Relaxed point defects in InGa3P4 (P-43m)

Each is one defect in a periodic cell, named by the atoms that it adds and removes. Nearby atoms may have rearranged, and its site needn't be the most stable one. Unless it was free, the lattice is the bulk crystal's, which may come from another functional.

One P vacancy (Ga18In6P23, charge +3), relaxed in r2SCAN+rVV10:
47
Lattice="-5.5497 -5.5497 5.5497 -5.5497 5.5497 5.5497 -5.5497 0 -11.0993" pbc="T T T"
P -7.003 -1.445 -9.605
P -7.035 1.405 -6.953
Ga -8.029 -2.474 -5.873
In -5.516 0.013 -5.523
Ga -8.352 2.76 -5.512
P -6.998 -1.463 -4.085
P -9.658 1.432 -4.106
Ga -8.326 0.026 -2.785
Ga -2.767 -0.022 -2.773
Ga -11.06 2.763 -2.804
Ga -5.51 2.735 -2.748
Ga -11.431 -2.482 -2.489
P -7.004 -4.083 -1.462
P -9.629 -1.473 -1.472
P -4.101 -1.449 -1.451
P -12.504 1.41 -1.481
P -15.152 -1.442 -1.449
P -6.986 1.432 -1.449
P -9.672 4.057 -1.4
Ga -8.343 -2.804 0.028
In -11.054 0.012 0.014
In -5.557 -0.025 -0.013
Ga -8.28 2.738 0.036
P -12.486 -1.496 1.412
P -7.01 -1.449 1.426
P -4.134 1.452 1.424
P -6.978 4.116 1.449
P -9.637 -4.125 1.466
P -9.62 1.423 1.452
Ga -5.565 -2.771 2.728
Ga -2.815 0.045 2.733
Ga -8.307 -0.017 2.783
Ga -11.05 2.744 2.754
Ga -5.558 2.769 2.766
Ga -13.572 -0.319 3.06
P -7.002 -4.051 4.104
P -9.653 -1.439 4.101
P -4.151 -1.411 4.061
P -6.988 1.446 4.103
In -5.757 5.35 5.344
In -11.087 -0.007 5.547
Ga -8.326 2.769 5.527
Ga -8.378 -2.776 5.553
In -5.553 0.022 5.552
P -7.051 -1.403 6.96
P -9.675 1.476 6.972
Ga -8.375 0.055 8.29

One P vacancy (Ga18In6P23, charge -3), loosely relaxed in r2SCAN+rVV10:
47
Lattice="-5.5497 -5.5497 5.5497 -5.5497 5.5497 5.5497 -5.5497 0 -11.0993" pbc="T T T"
P -6.804 -1.256 -9.759
P -7.062 1.442 -6.957
Ga -8.509 -2.95 -5.668
In -5.587 -0.053 -5.565
Ga -8.371 2.798 -5.57
In -10.293 -4.755 -4.757
P -7.086 -1.542 -4.177
P -9.664 1.436 -4.117
Ga -11.229 -2.973 -2.979
Ga -5.605 -2.796 -2.796
Ga -8.36 -0.069 -2.812
Ga -5.528 2.714 -2.81
Ga -11.114 2.804 -2.823
Ga -2.676 0.019 -2.696
P -9.736 -1.563 -1.562
P -7.074 -4.181 -1.532
P -4.111 -1.456 -1.454
P -12.519 1.45 -1.534
P -7.002 1.385 -1.457
P -9.641 4.03 -1.401
P -15.295 -1.243 -1.242
Ga -8.365 -2.814 -0.071
In -11.132 -0.062 -0.083
In -5.528 0.001 0.034
Ga -8.328 2.724 0.025
P -9.623 -4.173 1.444
P -12.501 -1.522 1.435
P -7.04 -1.468 1.409
P -9.689 1.392 1.432
P -4.098 1.498 1.464
P -6.971 4.091 1.455
Ga -14.04 -0.096 2.597
Ga -2.729 -0.011 2.72
Ga -5.616 -2.799 2.799
Ga -8.339 -0.008 2.77
Ga -5.496 2.87 2.877
P -4.117 -1.402 4.001
P -9.663 -1.473 4.085
P -6.995 1.458 4.101
P -6.825 -4.201 4.278
Ga -8.286 -2.797 5.501
In -11.109 0.017 5.514
In -5.551 -0.029 5.538
Ga -8.24 2.861 5.595
P -7.082 -1.399 6.983
P -9.672 1.485 6.977
Ga -8.391 -0.004 8.346

One P vacancy (Ga18In6P23, charge +1), loosely relaxed in r2SCAN+rVV10:
47
Lattice="-5.5497 -5.5497 5.5497 -5.5497 5.5497 5.5497 -5.5497 0 -11.0993" pbc="T T T"
P -6.902 -1.339 -9.707
P -7.037 1.393 -6.963
Ga -8.221 -2.681 -5.753
Ga -8.373 2.785 -5.57
In -5.531 -0.019 -5.528
In -10.665 -5.178 -5.131
P -7.034 -1.498 -4.119
P -9.668 1.433 -4.117
Ga -8.344 -0.007 -2.804
Ga -5.545 2.74 -2.771
Ga -11.124 2.791 -2.834
Ga -11.319 -2.667 -2.66
Ga -2.705 -0.021 -2.701
P -7.047 -4.143 -1.514
P -9.654 -1.507 -1.494
P -12.536 1.407 -1.509
P -7.001 1.41 -1.455
P -9.688 4.071 -1.452
P -4.119 -1.452 -1.449
P -15.253 -1.345 -1.349
Ga -8.339 -2.832 -0.01
In -11.094 -0.016 -0.034
In -5.548 -0.009 0.024
Ga -8.3 2.761 -0.005
P -12.523 -1.489 1.398
P -7.018 -1.481 1.421
P -9.65 1.422 1.421
P -6.986 4.115 1.439
P -9.623 -4.147 1.48
P -4.123 1.473 1.472
Ga -2.776 -0.022 2.726
Ga -5.603 -2.828 2.761
Ga -13.866 -0.127 2.759
Ga -8.325 -0.024 2.763
Ga -11.094 2.741 2.76
Ga -5.561 2.825 2.826
P -9.654 -1.469 4.088
P -4.157 -1.451 4.057
P -7.003 1.44 4.093
P -6.873 -4.165 4.229
Ga -8.332 -2.821 5.516
In -11.093 -0.009 5.518
In -5.559 0.006 5.539
Ga -8.274 2.824 5.532
P -7.048 -1.432 6.954
P -9.655 1.479 6.954
Ga -8.402 -0.011 8.309

One P vacancy (Ga18In6P23, charge -1), loosely relaxed in r2SCAN+rVV10:
47
Lattice="-5.5497 -5.5497 5.5497 -5.5497 5.5497 5.5497 -5.5497 0 -11.0993" pbc="T T T"
P -6.977 -1.377 -9.631
Ga -8.388 -0.125 -8.197
P -7.112 1.422 -6.945
P -9.646 -1.653 -6.801
In -5.535 -0.02 -5.627
In -11.122 -0.064 -5.517
Ga -8.386 2.815 -5.542
Ga -8.215 -3.173 -5.301
In -10.989 -5.025 -4.996
P -6.95 -1.491 -4.143
P -9.671 1.428 -4.108
Ga -11.3 -3.04 -3.013
Ga -8.329 -0.068 -2.835
Ga -5.542 2.742 -2.818
Ga -11.074 2.822 -2.797
Ga -13.936 0.022 -2.708
Ga -2.728 0.006 -2.743
P -9.684 -1.654 -1.662
P -9.571 4.273 -1.647
P -6.951 -4.097 -1.519
P -12.457 1.419 -1.479
P -7.003 1.411 -1.484
P -4.072 -1.428 -1.424
P -15.312 -1.23 -1.218
In -11 -0.124 -0.157
Ga -8.321 -2.81 -0.075
Ga -8.311 2.853 -0.104
In -5.549 0.025 0.033
P -9.644 1.451 1.338
P -9.624 -4.14 1.42
P -12.467 -1.472 1.361
P -7.009 -1.467 1.427
P -6.981 4.118 1.439
P -4.134 1.446 1.554
Ga -13.762 0.264 2.358
Ga -8.325 0.024 2.727
Ga -5.588 -2.793 2.832
Ga -11.034 2.799 2.76
Ga -5.546 2.874 2.889
P -9.675 -1.447 4.068
P -6.989 1.434 4.122
P -6.979 -4.124 4.198
In -11.092 0.011 5.526
Ga -8.384 -2.776 5.554
Ga -8.282 2.802 5.58
P -7.122 -1.42 7.016
P -9.674 1.48 7.002

One P vacancy (Ga18In6P23, charge +2, atomic moments summing to 0.4 μB), loosely relaxed in r2SCAN+rVV10:
47
Lattice="-5.5497 -5.5497 5.5497 -5.5497 5.5497 5.5497 -5.5497 0 -11.0993" pbc="T T T"
P -6.96 -1.397 -9.665
P -7.041 1.389 -6.959
Ga -8.111 -2.557 -5.838
Ga -8.369 2.771 -5.555
In -5.522 0.002 -5.519
In -10.959 -5.403 -5.407
P -7.016 -1.48 -4.105
P -9.662 1.433 -4.114
Ga -8.336 0.007 -2.796
Ga -5.527 2.73 -2.763
Ga -11.102 2.775 -2.826
Ga -2.734 -0.033 -2.729
Ga -11.4 -2.556 -2.562
P -7.013 -4.106 -1.477
P -9.644 -1.49 -1.484
P -12.521 1.402 -1.502
P -6.994 1.418 -1.454
P -4.117 -1.453 -1.449
P -15.215 -1.396 -1.403
P -9.691 4.052 -1.418
Ga -8.344 -2.816 0.011
In -11.073 0 -0.012
In -5.551 -0.013 0.009
Ga -8.285 2.746 0.017
P -12.498 -1.506 1.392
P -7.014 -1.464 1.421
P -9.633 1.421 1.434
P -6.982 4.119 1.441
P -9.621 -4.14 1.478
P -4.132 1.469 1.452
Ga -5.591 -2.803 2.743
Ga -2.799 0.005 2.722
Ga -11.07 2.743 2.75
Ga -8.316 -0.024 2.772
Ga -5.57 2.803 2.799
Ga -13.654 -0.281 2.975
P -9.66 -1.454 4.089
P -4.163 -1.428 4.052
P -6.997 1.44 4.096
P -6.955 -4.107 4.154
Ga -8.361 -2.797 5.527
In -11.08 -0.006 5.54
In -5.557 0.016 5.544
Ga -8.295 2.801 5.519
P -7.058 -1.412 6.948
P -9.658 1.484 6.964
Ga -8.395 0.015 8.3

One P vacancy (Ga18In6P23, charge -2, atomic moments summing to 0.6 μB), loosely relaxed in r2SCAN+rVV10:
47
Lattice="-5.5497 -5.5497 5.5497 -5.5497 5.5497 5.5497 -5.5497 0 -11.0993" pbc="T T T"
P -6.845 -1.279 -9.704
Ga -8.317 -0.038 -8.322
P -7.082 1.433 -6.942
Ga -8.431 -3.02 -5.581
In -5.585 -0.04 -5.562
Ga -8.376 2.797 -5.559
In -10.525 -4.831 -4.869
P -7.063 -1.544 -4.167
P -9.666 1.431 -4.112
Ga -11.257 -3.002 -2.973
Ga -8.357 -0.073 -2.815
Ga -5.538 2.72 -2.803
Ga -11.106 2.799 -2.819
Ga -2.68 0.009 -2.699
P -9.726 -1.592 -1.587
P -7.042 -4.151 -1.526
P -12.504 1.437 -1.52
P -7.007 1.391 -1.463
P -9.643 4.099 -1.464
P -4.102 -1.446 -1.448
P -15.277 -1.255 -1.257
Ga -8.361 -2.81 -0.066
In -11.091 -0.074 -0.105
In -5.534 0.009 0.034
Ga -8.32 2.766 -0.01
P -12.493 -1.504 1.408
P -7.034 -1.465 1.412
P -9.678 1.413 1.401
P -6.967 4.103 1.449
P -9.618 -4.165 1.45
P -4.106 1.482 1.488
Ga -13.944 -0.023 2.577
Ga -5.598 -2.787 2.787
Ga -8.335 0.005 2.755
Ga -11.12 2.766 2.752
Ga -5.506 2.866 2.875
P -9.663 -1.465 4.076
P -4.116 -1.478 4.091
P -6.988 1.451 4.103
P -6.857 -4.15 4.252
Ga -8.317 -2.784 5.522
In -11.097 0.015 5.515
In -5.561 -0.035 5.554
Ga -8.237 2.856 5.576
P -7.086 -1.411 6.994
P -9.657 1.496 6.969
Ga -8.384 0.003 8.342

One Ga vacancy (Ga17In6P24, charge -3), relaxed in r2SCAN+rVV10:
47
Lattice="-5.5497 -5.5497 5.5497 -5.5497 5.5497 5.5497 -5.5497 0 -11.0993" pbc="T T T"
P -6.995 -1.411 -9.641
Ga -8.308 0.025 -8.217
P -6.926 1.537 -7.114
P -9.66 -1.468 -6.946
In -5.633 0.052 -5.619
Ga -8.298 2.673 -5.609
In -11.012 -5.496 -5.484
Ga -8.351 -2.876 -5.493
In -11.162 -0.066 -5.472
P -6.99 -1.439 -4.112
P -9.655 1.427 -4.094
P -9.724 -4.01 -3.985
P -12.492 -1.538 -4.001
Ga -5.57 -2.767 -2.778
Ga -2.775 0.025 -2.775
Ga -11.101 2.761 -2.776
Ga -8.353 -0.04 -2.709
P -9.7 -1.539 -1.551
P -12.54 1.425 -1.454
P -6.973 1.474 -1.455
P -9.652 4.135 -1.462
P -7.005 -4.109 -1.446
P -4.102 -1.438 -1.439
Ga -8.35 -2.686 -0.052
In -11.032 -0.068 -0.082
In -5.555 0.013 0.01
Ga -8.34 2.789 -0.017
P -9.64 -4.109 1.401
P -12.538 -1.468 1.393
P -4.094 1.439 1.446
P -9.672 1.454 1.436
P -6.996 4.114 1.44
P -6.986 -1.44 1.47
Ga -11.089 -2.767 2.727
Ga -13.891 0.027 2.665
Ga -5.559 -2.771 2.822
Ga -8.324 0.028 2.774
Ga -5.53 2.781 2.777
P -7.009 -4.111 4.149
P -9.659 -1.44 4.082
P -6.975 1.453 4.113
In -11.093 0.013 5.536
Ga -8.296 -2.687 5.603
Ga -8.307 2.788 5.567
P -9.674 1.47 7.003
Ga -8.291 -0.041 8.256
P -9.657 -1.439 9.658

One Ga vacancy (Ga17In6P24, charge -2, atomic moments summing to 0.5 μB), relaxed in r2SCAN+rVV10:
47
Lattice="-5.5497 -5.5497 5.5497 -5.5497 5.5497 5.5497 -5.5497 0 -11.0993" pbc="T T T"
P -6.993 -1.4 -9.634
Ga -8.322 0.05 -8.256
P -6.992 1.582 -7.084
P -9.635 -1.457 -6.952
In -5.587 0.098 -5.647
Ga -8.348 2.723 -5.57
In -11.044 -5.452 -5.459
Ga -8.302 -2.846 -5.524
In -11.144 -0.117 -5.443
P -6.959 -1.413 -4.148
P -9.672 1.413 -4.09
P -9.675 -3.963 -4.013
P -12.541 -1.589 -3.995
Ga -2.773 0.019 -2.776
Ga -11.099 2.773 -2.777
Ga -8.348 -0.061 -2.743
P -9.67 -1.583 -1.551
P -6.983 -4.096 -1.451
P -12.518 1.413 -1.46
P -6.994 1.452 -1.467
P -9.649 4.149 -1.475
P -4.096 -1.443 -1.44
In -11.035 -0.105 -0.101
Ga -8.323 -2.709 -0.034
In -5.563 0.008 0.002
Ga -8.34 2.788 -0.028
P -9.635 -4.096 1.413
P -12.551 -1.45 1.402
P -9.665 1.426 1.408
P -4.121 1.448 1.445
P -6.997 4.106 1.441
P -6.98 -1.445 1.469
Ga -11.108 -2.771 2.73
Ga -13.879 0.058 2.688
Ga -11.095 2.783 2.746
Ga -5.539 -2.769 2.819
Ga -8.324 0.015 2.776
Ga -5.556 2.773 2.803
P -7.006 -4.1 4.136
P -9.668 -1.446 4.084
P -4.144 4.129 4.14
P -6.979 1.415 4.152
In -11.089 0.014 5.542
Ga -8.329 -2.721 5.577
Ga -8.307 2.785 5.577
P -9.653 1.449 7.018
Ga -8.302 -0.059 8.3

One In vacancy (Ga18In5P24, charge -3), relaxed in r2SCAN+rVV10:
47
Lattice="-5.5497 -5.5497 5.5497 -5.5497 5.5497 5.5497 -5.5497 0 -11.0993" pbc="T T T"
P -7.012 1.45 -7.029
In -5.567 0.008 -5.578
Ga -8.405 2.839 -5.649
Ga -8.419 -2.858 -5.496
P -9.839 -4.285 -4.29
P -12.343 4.285 -4.301
P -12.551 -1.46 -4.095
P -7.001 -1.453 -4.116
P -9.663 1.468 -4.117
Ga -11.044 -2.861 -2.869
Ga -11.195 2.836 -2.856
Ga -5.543 -2.753 -2.758
Ga -8.335 0.009 -2.793
Ga -2.679 0.076 -2.694
P -6.996 -4.114 -1.451
P -9.661 -1.45 -1.46
P -12.573 1.453 -1.459
P -9.664 4.103 -1.477
P -4.058 -1.445 -1.439
P -6.984 1.442 -1.439
Ga -8.323 -2.766 0
In -11.131 0 -0.026
In -5.506 0 0.022
Ga -8.321 2.809 -0.003
P -9.649 -4.117 1.449
P -12.583 -1.442 1.434
P -9.657 1.445 1.436
P -6.979 -1.449 1.455
P -4.063 1.454 1.456
P -6.982 4.102 1.474
Ga -2.691 -0.093 2.691
Ga -13.965 0.076 2.69
Ga -11.102 -2.753 2.754
Ga -8.309 0.008 2.787
Ga -5.448 2.835 2.849
Ga -5.597 -2.86 2.863
P -9.64 -1.455 4.111
P -4.093 -1.457 4.093
P -6.982 1.469 4.11
P -6.799 -4.287 4.285
P -4.299 4.286 4.293
Ga -8.22 -2.859 5.488
In -5.55 -0.022 5.547
In -11.08 0.004 5.57
Ga -8.238 2.836 5.646
P -9.635 1.446 7.02
Ga -8.401 -0.089 8.401

One In vacancy (Ga18In5P24, charge -2, atomic moments summing to 0.5 μB), relaxed in r2SCAN+rVV10:
47
Lattice="-5.5497 -5.5497 5.5497 -5.5497 5.5497 5.5497 -5.5497 0 -11.0993" pbc="T T T"
Ga -8.292 -0.034 -8.352
P -7.026 1.472 -7.001
In -5.587 -0.005 -5.574
Ga -8.399 2.88 -5.624
Ga -8.418 -2.888 -5.524
P -9.814 -4.33 -4.25
P -12.532 -1.475 -4.11
P -7.028 -1.476 -4.127
P -9.658 1.483 -4.128
Ga -11.059 -2.882 -2.863
Ga -5.555 -2.766 -2.772
Ga -8.342 0.004 -2.797
Ga -11.132 2.861 -2.844
Ga -2.725 0.053 -2.729
P -9.664 -1.469 -1.472
P -4.095 -1.433 -1.457
P -12.552 1.466 -1.491
P -9.641 4.118 -1.459
P -6.983 -4.119 -1.442
P -6.991 1.435 -1.445
Ga -8.324 -2.776 -0.002
In -11.112 0.007 -0.037
In -5.531 -0.002 0.034
Ga -8.315 2.795 0
P -1.316 -1.242 1.317
P -9.663 -4.122 1.437
P -12.554 -1.434 1.441
P -9.646 1.438 1.442
P -6.977 -1.477 1.473
P -4.095 1.465 1.475
P -6.989 4.12 1.459
Ga -13.917 0.054 2.72
Ga -11.092 -2.76 2.762
Ga -8.3 0.003 2.793
Ga -5.48 2.872 2.841
Ga -5.577 -2.89 2.867
P -9.618 -1.471 4.121
P -4.103 -1.473 4.103
P -6.97 1.483 4.11
P -6.848 -4.331 4.261
Ga -8.23 -2.879 5.515
In -5.547 -0.011 5.547
In -11.056 0.003 5.566
Ga -8.255 2.864 5.586
P -9.609 1.466 7.003
Ga -8.357 -0.066 8.355
P -9.805 -1.22 9.797

One interstitial P atom (Ga18In6P25, charge +1), loosely relaxed in r2SCAN+rVV10:
49
Lattice="-5.5497 -5.5497 5.5497 -5.5497 5.5497 5.5497 -5.5497 0 -11.0993" pbc="T T T"
P -6.99 1.385 -6.953
Ga -8.295 -2.853 -6.496
In -11.032 -0.064 -5.541
In -5.636 -0.11 -5.459
Ga -8.273 2.76 -5.546
P -7.726 -3.255 -4.378
P -12.393 4.168 -4.151
P -9.567 1.39 -4.144
P -4.15 1.372 -4.067
P -9.64 -4.148 -3.806
P -6.945 -1.366 -3.657
Ga -10.977 2.765 -2.895
Ga -2.74 -0.026 -2.76
Ga -5.565 2.751 -2.758
Ga -11.146 -2.734 -2.644
Ga -8.428 0.076 -2.55
P -12.406 1.214 -1.867
P -15.126 -1.46 -1.464
P -7.026 -4.139 -1.356
P -6.993 1.477 -1.352
P -9.776 -1.39 -1.29
P -3.982 -1.41 -1.311
P -9.722 3.951 -1.288
In -16.492 0.091 -0.058
Ga -8.415 -2.813 0.022
In -5.547 -0.013 0.034
In -11.259 0.143 0.136
Ga -8.302 2.731 0.14
P -7.06 -1.457 1.391
P -4.084 1.487 1.394
P -12.596 -1.457 1.519
P -6.958 4.089 1.499
P -9.663 1.451 1.559
Ga -5.595 -2.804 2.609
Ga -2.698 0.074 2.633
Ga -8.315 -0.027 2.802
Ga -5.511 2.756 2.809
Ga -13.924 -0.161 3.006
Ga -10.967 2.766 3.038
P -4.184 -1.337 3.811
P -6.925 -4.116 4.043
P -9.646 -1.476 4.089
P -6.931 1.395 4.12
Ga -8.301 -2.835 5.449
In -11.087 -0.054 5.553
Ga -8.188 2.774 5.569
P -6.936 -1.588 6.884
P -9.607 1.428 6.918
Ga -8.332 -0.173 8.09

One interstitial P atom (Ga18In6P25, charge +3), relaxed in r2SCAN+rVV10:
49
Lattice="-5.5497 -5.5497 5.5497 -5.5497 5.5497 5.5497 -5.5497 0 -11.0993" pbc="T T T"
P -7.002 -1.43 -9.64
P -7.069 1.401 -6.974
Ga -8.328 -2.77 -5.735
In -5.479 0.07 -5.612
Ga -8.359 2.776 -5.569
P -9.626 -4.085 -4.076
P -7.023 -1.463 -4.079
P -9.696 1.483 -4.14
Ga -11.297 -2.78 -2.779
P -8.319 -2.773 -2.777
Ga -8.327 0.2 -2.775
Ga -11.122 2.781 -2.8
Ga -2.74 -0.01 -2.734
P -7.025 -4.084 -1.473
P -9.625 -1.469 -1.474
P -12.535 1.41 -1.511
P -4.061 -1.421 -1.399
P -6.957 1.483 -1.412
P -9.683 4.027 -1.411
In -5.548 -0.007 0.008
Ga -8.292 2.776 0.021
In -11.164 0.064 0.051
Ga -8.329 -2.771 0.187
P -12.516 -1.515 1.408
P -9.587 1.397 1.422
P -4.121 1.454 1.435
P -9.667 -4.138 1.515
P -6.966 -1.421 1.487
P -7.006 4.116 1.459
Ga -2.814 -0.001 2.735
Ga -11.084 -2.767 2.797
Ga -5.554 -2.792 2.776
Ga -13.878 -0.189 2.776
Ga -8.29 -0.001 2.813
Ga -10.905 2.772 2.778
Ga -5.552 2.768 2.774
P -6.988 -4.086 4.118
P -9.649 -1.434 4.088
P -4.136 -1.422 4.06
P -6.984 1.457 4.115
Ga -8.352 -2.787 5.543
In -5.555 -0.007 5.537
In -5.611 5.483 5.484
In -11.035 -0.067 5.613
Ga -8.302 2.765 5.558
P -7.042 -1.419 6.949
P -9.666 1.465 6.985
Ga -8.363 -0.009 8.286
P -9.645 -1.439 9.639

One interstitial P atom (Ga18In6P25, charge -1), loosely relaxed in r2SCAN+rVV10:
49
Lattice="-5.5497 -5.5497 5.5497 -5.5497 5.5497 5.5497 -5.5497 0 -11.0993" pbc="T T T"
P -6.976 -1.384 -9.669
P -6.999 1.493 -6.984
Ga -8.369 -2.578 -5.598
In -5.598 0.008 -5.536
Ga -8.319 2.816 -5.527
P -10.36 -3.246 -4.55
P -9.662 1.482 -4.113
P -7.042 -1.401 -4.049
Ga -2.753 0.016 -2.797
Ga -11.104 2.795 -2.804
Ga -5.592 -2.756 -2.741
Ga -8.366 0.056 -2.734
Ga -5.464 2.698 -2.731
Ga -11.221 -2.513 -2.601
P -4.102 -1.417 -1.466
P -12.569 1.557 -1.467
P -7.01 -4.077 -1.367
P -6.997 1.457 -1.405
P -9.689 -1.313 -1.318
P -9.696 4.044 -1.348
Ga -8.357 -2.73 0.041
In -5.548 -0.012 -0.009
In -11.245 0.097 0.091
Ga -8.344 2.748 0.066
P -14.424 0.654 1.055
P -4.085 1.492 1.334
P -9.638 -4.144 1.432
P -6.986 4.101 1.449
P -12.445 -1.565 1.531
P -7.024 -1.391 1.458
P -9.702 1.469 1.505
Ga -2.753 0.132 2.672
Ga -5.516 2.749 2.713
Ga -5.554 -2.688 2.768
Ga -8.348 0.043 2.797
Ga -13.76 -0.195 3.004
P -4.083 -1.259 3.963
P -4.092 4.067 4.015
P -6.973 -4.09 4.061
P -9.632 -1.423 4.115
P -6.986 1.483 4.092
Ga -8.252 -2.715 5.537
In -5.544 0.017 5.544
Ga -8.307 2.829 5.533
In -5.525 5.49 5.486
In -11.083 0.012 5.576
P -7.095 -1.268 7.032
P -9.693 1.544 6.973
Ga -8.403 0.14 8.335

One interstitial P atom (Ga18In6P25, charge -3), loosely relaxed in r2SCAN+rVV10:
49
Lattice="-5.5497 -5.5497 5.5497 -5.5497 5.5497 5.5497 -5.5497 0 -11.0993" pbc="T T T"
Ga -8.303 -0.075 -8.332
P -9.633 -1.532 -6.998
P -7.103 1.393 -6.929
In -5.532 -0.067 -5.635
In -10.923 -5.327 -5.454
In -11.064 -0.076 -5.535
Ga -8.227 2.799 -5.453
Ga -8.366 -2.897 -5.434
P -9.593 1.414 -4.173
P -7.003 -1.445 -4.115
P -3.992 1.267 -4.143
P -10.047 -3.679 -3.777
Ga -10.994 2.861 -3.031
Ga -5.556 -2.748 -2.787
Ga -2.656 -0.092 -2.793
Ga -8.361 -0.037 -2.761
Ga -13.877 0.178 -2.754
Ga -5.424 2.466 -2.742
Ga -11.471 -2.537 -2.549
P -12.354 1.638 -1.748
P -9.581 4.126 -1.577
P -7.006 -4.068 -1.457
P -4.063 -1.463 -1.462
P -15.166 -1.404 -1.408
P -9.751 -1.37 -1.354
P -6.968 1.312 -1.38
Ga -8.3 2.769 -0.072
Ga -8.382 -2.78 -0.016
In -5.522 -0.097 0.045
In -11.188 0.094 0.064
P -13.614 0.404 0.444
P -1.391 -1.334 1.304
P -4.076 1.38 1.44
P -9.645 1.496 1.443
P -6.91 4.024 1.413
P -7.042 -1.466 1.451
P -12.304 -1.757 1.6
Ga -13.975 0.208 2.679
Ga -5.583 -2.77 2.755
Ga -8.347 -0.003 2.766
Ga -5.455 2.748 2.797
P -6.96 -4.126 4.091
P -9.648 -1.531 4.077
P -6.955 1.4 4.096
Ga -8.31 -2.803 5.549
In -11.098 -0.028 5.479
Ga -8.27 2.773 5.528
P -9.705 1.489 6.935
P -7.155 -1.324 6.992

One interstitial P atom (Ga18In6P25, charge +2, atomic moments summing to 0.6 μB), loosely relaxed in r2SCAN+rVV10:
49
Lattice="-5.5497 -5.5497 5.5497 -5.5497 5.5497 5.5497 -5.5497 0 -11.0993" pbc="T T T"
P -6.989 1.388 -6.957
Ga -8.31 -2.841 -6.515
Ga -8.275 2.76 -5.55
In -5.601 -0.092 -5.484
In -11.057 -0.041 -5.524
P -7.707 -3.339 -4.345
P -9.577 1.401 -4.136
P -4.143 1.369 -4.055
P -12.423 4.169 -4.144
P -9.665 -4.12 -3.842
P -6.985 -1.398 -3.741
Ga -10.975 2.803 -2.898
Ga -2.738 -0.031 -2.75
Ga -5.56 2.745 -2.754
Ga -11.156 -2.712 -2.641
Ga -8.431 0.065 -2.572
P -12.367 1.237 -1.819
P -15.133 -1.461 -1.454
P -6.992 1.459 -1.369
P -7.009 -4.145 -1.345
P -9.741 -1.414 -1.304
P -4.006 -1.413 -1.324
P -9.695 3.979 -1.313
In -16.528 0.06 -0.066
Ga -8.398 -2.824 0.036
In -5.548 -0.009 0.039
In -11.196 0.093 0.138
Ga -8.291 2.734 0.119
P -7.051 -1.457 1.399
P -4.09 1.489 1.402
P -12.582 -1.469 1.504
P -9.647 1.45 1.542
P -6.962 4.088 1.501
Ga -5.6 -2.808 2.622
Ga -2.711 0.08 2.642
Ga -8.312 -0.034 2.8
Ga -5.517 2.755 2.807
Ga -13.879 -0.151 2.984
Ga -10.967 2.742 3.015
P -4.201 -1.323 3.837
P -6.937 -4.103 4.061
P -9.649 -1.47 4.089
P -6.941 1.401 4.115
Ga -8.315 -2.819 5.464
In -11.075 -0.065 5.57
Ga -8.209 2.769 5.564
P -6.953 -1.558 6.912
P -9.613 1.433 6.933
Ga -8.349 -0.142 8.135

One interstitial P atom (Ga18In6P25, charge +4, atomic moments summing to 0.6 μB), relaxed in r2SCAN+rVV10:
49
Lattice="-5.5497 -5.5497 5.5497 -5.5497 5.5497 5.5497 -5.5497 0 -11.0993" pbc="T T T"
P -6.999 -1.423 -9.629
P -7.084 1.393 -6.961
Ga -8.322 -2.778 -5.762
In -5.453 0.089 -5.64
Ga -8.374 2.78 -5.57
P -7.047 -1.493 -4.054
P -9.704 1.481 -4.147
P -9.605 -4.058 -4.047
P -4.13 1.399 -4.021
Ga -11.33 -2.78 -2.771
P -8.322 -2.768 -2.775
Ga -8.327 0.227 -2.775
Ga -11.117 2.781 -2.808
Ga -2.739 -0.009 -2.732
P -7.047 -4.06 -1.501
P -9.605 -1.494 -1.496
P -12.525 1.399 -1.527
P -4.051 -1.425 -1.399
P -6.949 1.481 -1.403
P -9.681 4.015 -1.408
In -5.54 -0.013 0.009
Ga -8.279 2.779 0.022
In -11.193 0.084 0.081
Ga -8.332 -2.778 0.214
P -12.52 -1.529 1.406
P -9.571 1.391 1.411
P -4.123 1.454 1.438
P -6.963 -1.419 1.486
P -7.006 4.123 1.461
Ga -2.821 0 2.736
Ga -11.089 -2.767 2.806
Ga -5.552 -2.788 2.775
Ga -13.878 -0.205 2.775
Ga -8.282 0 2.813
Ga -10.872 2.768 2.77
Ga -5.551 2.768 2.774
P -6.997 -4.068 4.114
P -9.651 -1.427 4.078
P -4.138 -1.42 4.062
P -6.98 1.456 4.11
Ga -8.367 -2.786 5.544
In -5.562 -0.012 5.535
In -5.646 5.468 5.454
In -11 -0.083 5.643
Ga -8.285 2.767 5.555
P -7.052 -1.423 6.947
P -9.655 1.485 6.987
Ga -8.365 -0.009 8.282
P -9.646 -1.429 9.637

One interstitial Ga atom (Ga19In6P24, charge +3), loosely relaxed in r2SCAN+rVV10:
49
Lattice="-5.5497 -5.5497 5.5497 -5.5497 5.5497 5.5497 -5.5497 0 -11.0993" pbc="T T T"
P -7.005 -1.442 -9.634
P -7.053 1.414 -6.982
Ga -8.332 -2.771 -5.712
In -5.474 0.076 -5.631
Ga -8.358 2.777 -5.567
P -9.679 -4.127 -4.12
P -6.97 -1.433 -4.123
P -9.69 1.466 -4.139
Ga -11.277 -2.77 -2.786
Ga -8.325 -2.778 -2.774
Ga -2.749 -0.002 -2.758
Ga -8.327 0.16 -2.776
Ga -11.108 2.777 -2.799
Ga -5.546 2.776 -2.752
P -12.532 1.418 -1.496
P -6.973 -4.128 -1.429
P -9.683 -1.43 -1.427
P -4.062 -1.42 -1.41
P -6.963 1.464 -1.412
P -9.674 4.047 -1.417
In -5.536 -0.005 0.01
Ga -8.293 2.776 0.017
In -11.177 0.078 0.079
Ga -8.324 -2.769 0.163
P -12.527 -1.502 1.417
P -9.598 1.415 1.431
P -4.115 1.454 1.437
P -9.672 -4.135 1.496
P -6.968 -1.418 1.476
P -7 4.107 1.459
Ga -2.807 0.002 2.741
Ga -5.552 -2.785 2.775
Ga -13.876 -0.159 2.774
Ga -8.297 0.002 2.807
Ga -10.926 2.777 2.784
Ga -5.551 2.76 2.774
P -7.001 -4.079 4.103
P -9.646 -1.444 4.083
P -4.135 -1.418 4.072
P -6.988 1.454 4.112
Ga -8.348 -2.785 5.543
In -5.565 -0.006 5.537
In -5.645 5.462 5.458
In -11.004 -0.086 5.638
Ga -8.303 2.765 5.555
P -7.042 -1.419 6.958
P -9.65 1.473 6.997
Ga -8.354 -0.001 8.307
P -9.65 -1.445 9.638
